Relaxed structures: YOI on GaGeTe

In the stack, the two sheets are strained by up to about 3% to share a cell.

The stack (Ga24Ge24I22O22Te24Y22), relaxed in r2SCAN+rVV10:
138
Lattice="12.2717 0 0 -3.8819 13.8333 0 0 0 32.071" pbc="T T F"
Te 2.072 1.166 6.996
Te 6.162 1.166 6.994
Te 10.251 1.165 6.997
Te 0.076 4.623 6.997
Te 4.17 4.625 6.996
Te 8.26 4.625 6.995
Te -1.915 8.083 6.994
Te 2.174 8.082 6.997
Te 6.267 8.083 6.996
Te 0.183 11.541 6.994
Te 4.271 11.54 6.997
Te 8.364 11.541 6.996
Ga 0.031 2.299 8.26
Ga 4.127 2.302 8.26
Ga 8.212 2.304 8.261
Ga 2.128 5.758 8.26
Ga 6.225 5.761 8.26
Ga 10.31 5.763 8.261
Ga 0.135 9.221 8.26
Ga 4.225 9.216 8.26
Ga 8.322 9.22 8.26
Ga -1.852 12.678 8.26
Ga 2.232 12.679 8.26
Ga 6.323 12.674 8.26
Ge 0.042 2.316 10.683
Ge 4.126 2.313 10.683
Ge 8.221 2.316 10.684
Ge 2.139 5.774 10.683
Ge 6.224 5.772 10.684
Ge 10.319 5.775 10.684
Ge 0.144 9.233 10.684
Ge 4.236 9.233 10.684
Ge 8.32 9.23 10.685
Ge -1.854 12.688 10.684
Ge 2.241 12.691 10.684
Ge 6.333 12.691 10.683
Ge 2.095 3.456 11.481
Ge 6.181 3.452 11.482
Ge 10.277 3.456 11.479
Ge 0.104 6.915 11.482
Ge 4.192 6.914 11.483
Ge 8.279 6.91 11.484
Ge -1.897 10.368 11.485
Ge 2.2 10.373 11.483
Ge 6.288 10.373 11.485
Ge 0.2 13.826 11.483
Ge 4.297 13.83 11.481
Ge 8.386 13.83 11.483
Ga 0.005 0.005 13.908
Ga 4.087 0.004 13.91
Ga 8.179 0.005 13.903
Ga 2.107 3.465 13.903
Ga 6.187 3.463 13.907
Ga 10.28 3.467 13.899
Ga 0.108 6.928 13.905
Ga 4.203 6.925 13.908
Ga 8.286 6.924 13.913
Ga -1.891 10.381 13.915
Ga 2.202 10.383 13.91
Ga 6.296 10.382 13.914
Te 2.051 1.148 15.179
Te 6.136 1.134 15.172
Te 10.229 1.145 15.155
Te 0.068 4.599 15.152
Te 4.156 4.604 15.176
Te 8.243 4.589 15.17
Te -1.929 8.05 15.184
Te 2.167 8.056 15.173
Te 6.253 8.059 15.188
Te 0.159 11.512 15.186
Te 4.253 11.519 15.176
Te 8.344 11.52 15.19
I 10.742 0.79 19.11
I 7.043 2.067 19.089
I 3.326 3.303 19.084
I -0.378 4.568 19.113
I 8.203 5.843 19.092
I 4.497 7.081 19.076
I 0.794 8.344 19.088
I 9.376 9.604 19.083
I 5.685 10.852 19.083
I 1.985 12.119 19.077
I -1.719 13.363 19.084
Y 4.595 0.796 20.991
Y 0.896 2.054 20.995
Y 9.468 3.312 20.996
Y 5.769 4.57 20.992
Y 2.069 5.828 20.993
Y -1.632 7.086 20.993
Y 6.943 8.343 20.99
Y 3.242 9.6 20.99
Y -0.46 10.858 20.99
Y 8.114 12.114 20.992
Y 4.414 13.372 20.993
O 0.311 0.167 22.073
O 6.445 0.168 22.081
O 2.746 1.425 22.084
O 8.881 1.425 22.073
O 5.182 2.683 22.07
O 11.318 2.683 22.087
O 1.484 3.941 22.073
O 7.618 3.941 22.085
O 3.919 5.198 22.082
O 10.053 5.199 22.074
O 0.22 6.457 22.085
O 6.355 6.457 22.072
O 2.655 7.714 22.07
O 8.791 7.714 22.084
O -1.044 8.972 22.072
O 5.091 8.971 22.081
O 1.393 10.229 22.081
O 7.528 10.227 22.072
O -2.307 11.486 22.083
O 3.828 11.486 22.07
O 0.128 12.744 22.07
O 6.264 12.742 22.085
Y 10.732 0.796 23.163
Y 7.032 2.054 23.163
Y 3.333 3.312 23.164
Y -0.367 4.57 23.164
Y 8.205 5.828 23.164
Y 4.505 7.086 23.163
Y 0.805 8.343 23.163
Y 9.377 9.6 23.164
Y 5.678 10.857 23.163
Y 1.978 12.115 23.162
Y -1.722 13.372 23.164
I 4.596 0.797 25.067
I 0.896 2.055 25.068
I 9.468 3.312 25.068
I 5.768 4.57 25.068
I 2.069 5.828 25.068
I -1.631 7.085 25.068
I 6.941 8.343 25.068
I 3.242 9.6 25.067
I -0.458 10.858 25.068
I 8.113 12.115 25.068
I 4.413 13.373 25.067
